Relaxed structures: Ag5Zn8 with Al on 1 of 16 Zn sites

The cell and atoms relaxed within their starting symmetry. The learned potential PET-MAD chose the sites of any additives.

The crystal (Ag10AlZn15), relaxed in r2SCAN:
{"group": "Cm", "cell": {"a": 9.296, "b": 13.148, "c": 8.041, "beta": 125.26}, "sites": [["Ag", "2a", 0.1423, 0.5, 0.6421], ["Ag", "2a", 0.1467, 0.5, 0.9986], ["Ag", "2a", 0.3574, 0, 0.0051], ["Ag", "2a", 0.4985, 0.5, 0.3616], ["Ag", "4b", 0.1755, 0.1766, 0.3523], ["Ag", "4b", 0.1777, 0.1791, 0.9977], ["Ag", "4b", 0.3229, 0.3255, 0.6402], ["Al", "2a", 0.2098, 0.5, 0.3657], ["Zn", "2a", 0.0043, 0, 0.783], ["Zn", "2a", 0.2115, 0, 0.2126], ["Zn", "2a", 0.3431, 0, 0.6271], ["Zn", "4b", 0.0405, 0.3284, 0.7167], ["Zn", "4b", 0.1492, 0.1444, 0.6591], ["Zn", "4b", 0.3322, 0.3259, 0.2849], ["Zn", "4b", 0.3902, 0.3903, 0.9975], ["Zn", "4b", 0.4733, 0.1856, 0.006], ["Zn", "4b", 0.4818, 0.1438, 0.3477]]}
